Relaxed structures from a DFT study of Hf on Si's site paired with one Si vacancy in HfSi (Pnma)

They can include metastable forms and reference structures, such as a clean host or a free molecule. Learned potentials proposed many of the starting structures, and made any amorphous part.

A periodic cell (Hf49Si46), relaxed in r2SCAN:
95
Lattice="6.8676 0 10.4524 6.8676 0 -10.4524 6.8676 11.3133 0" pbc="T T T"
Si 13.451 10.37 -8.56
Hf 11.5 8.488 -8.474
Hf 9.214 2.724 -7.183
Hf 9.088 6.597 -7.189
Si 7.204 0.92 -7.106
Si 14.071 8.507 -7.106
Si 10.594 4.732 -5.957
Si 10.573 8.49 -5.958
Hf 5.67 2.797 -5.89
Hf 12.538 6.63 -5.89
Hf 12.521 10.37 -5.881
Hf 8.086 0.948 -4.56
Si 10.135 2.714 -4.59
Hf 8.117 4.66 -4.572
Hf 14.954 8.48 -4.56
Si 9.996 6.6 -4.511
Si 9.962 10.37 -4.52
Si 16.792 10.37 -4.347
Hf 4.629 0.936 -3.294
Si 6.578 2.815 -3.348
Hf 11.502 4.731 -3.27
Si 6.567 6.568 -3.334
Si 13.446 6.612 -3.348
Hf 11.497 8.491 -3.294
Si 13.438 10.37 -3.334
Hf 11.459 0.963 -3.087
Hf 9.109 2.824 -1.969
Hf 9.092 6.59 -1.978
Hf 15.976 6.603 -1.968
Hf 9.065 10.37 -1.995
Si 7.147 0.95 -1.883
Si 7.167 4.705 -1.894
Si 14.035 4.722 -1.894
Si 7.153 8.496 -1.902
Si 14.014 8.477 -1.883
Hf 15.906 10.37 -1.85
Si 3.71 0.943 -0.787
Si 10.578 8.484 -0.787
Hf 5.664 2.836 -0.665
Si 3.73 4.72 -0.736
Si 10.598 4.707 -0.736
Hf 12.531 6.59 -0.665
Hf 12.524 10.37 -0.659
Si 10.556 0.939 -0.64
Hf 12.533 2.825 -0.648
Hf 5.666 6.602 -0.649
Si 17.423 8.489 -0.64
Hf 19.388 10.37 -0.65
Hf 1.212 0.936 0.637
Hf 8.079 4.735 0.631
Hf 14.947 4.692 0.632
Hf 8.08 8.491 0.637
Hf 8.04 0.944 0.674
Si 3.142 2.845 0.695
Si 9.99 2.83 0.738
Si 10.009 6.582 0.695
Si 16.858 6.597 0.738
Hf 14.907 8.483 0.674
Si 9.99 10.37 0.681
Si 16.845 10.37 0.791
Hf 4.656 0.974 1.81
Hf 11.523 8.454 1.808
Si 13.469 2.791 1.885
Si 6.606 2.884 1.892
Hf 4.658 4.741 1.95
Hf 11.526 4.686 1.95
Si 13.474 6.544 1.892
Si 6.601 6.636 1.885
Si 13.401 10.37 1.932
Hf 11.5 0.939 1.978
Hf 9.089 2.83 3.264
Si 14.128 4.607 3.305
Si 7.26 4.819 3.304
Hf 9.213 6.702 3.27
Hf 9.114 10.37 3.285
Hf 15.925 10.37 3.283
Si 7.069 0.96 3.364
Si 13.934 8.468 3.364
Si 10.574 0.937 4.494
Si 10.594 4.694 4.495
Hf 4.557 0.531 4.561
Hf 5.774 3.055 4.563
Hf 12.642 6.37 4.563
Hf 11.413 8.887 4.559
Hf 8.025 0.968 5.861
Si 9.996 2.827 5.942
Hf 8.117 4.768 5.881
Si 10.134 6.712 5.864
Hf 14.892 8.461 5.861
Si 13.323 10.371 6.989
Si 6.567 2.86 7.118
Hf 11.503 4.696 7.182
Hf 11.458 8.466 7.365
Hf 9.092 2.837 8.474
Si 7.153 0.931 8.551
